Relaxed structures: F-43m ZnS(110) on Pnma GdScO3(100)

2 cells of ZnS(110) on 1 of GdScO3(100), with [001] along [001]; the film is strained by +4.1% and +1.5% in the plane and −1.6% along its normal. The learned potential PET-MAD placed the film on the substrate, for up to three pairs of terminations. DFT then relaxed up to 6 Å on each side of the interface, with the rest of the substrate held and the rest of the film rigid, and the same atoms of each slab alone.

The strained slab of F-43m ZnS(110) alone (20 S and 20 Zn atoms), relaxed in r2SCAN+rVV10:
40
Lattice="5.4513 0 0 0 7.9097 0 0 0 30.24" pbc="T T F"
S 3.895 1.969 6.633
S 3.893 5.923 6.63
Zn 2.895 3.947 7.157
Zn 2.895 7.902 7.157
Zn 5.242 1.964 8.512
Zn 5.24 5.919 8.51
S 1.101 3.942 8.586
S 1.101 7.896 8.585
S 3.843 1.959 10.436
S 3.844 5.914 10.436
Zn 2.52 3.937 10.469
Zn 2.52 7.891 10.469
Zn 5.236 1.952 12.316
S 1.101 3.929 12.316
Zn 5.236 5.907 12.316
S 1.101 7.884 12.316
S 3.827 1.952 14.185
Zn 2.51 3.929 14.185
S 3.827 5.907 14.185
Zn 2.51 7.884 14.185
Zn 5.236 1.952 16.054
S 1.101 3.929 16.054
Zn 5.236 5.907 16.054
S 1.101 7.884 16.054
S 3.827 1.952 17.923
Zn 2.51 3.929 17.923
S 3.827 5.907 17.923
Zn 2.51 7.884 17.923
Zn 5.247 1.959 19.766
S 1.12 3.936 19.804
Zn 5.247 5.914 19.766
S 1.12 7.891 19.804
S 3.825 1.963 21.651
Zn 2.513 3.941 21.729
S 3.825 5.918 21.651
Zn 2.513 7.895 21.729
Zn 0.167 1.97 23.084
Zn 0.167 5.925 23.084
S 1.165 3.946 23.61
S 1.165 7.901 23.61
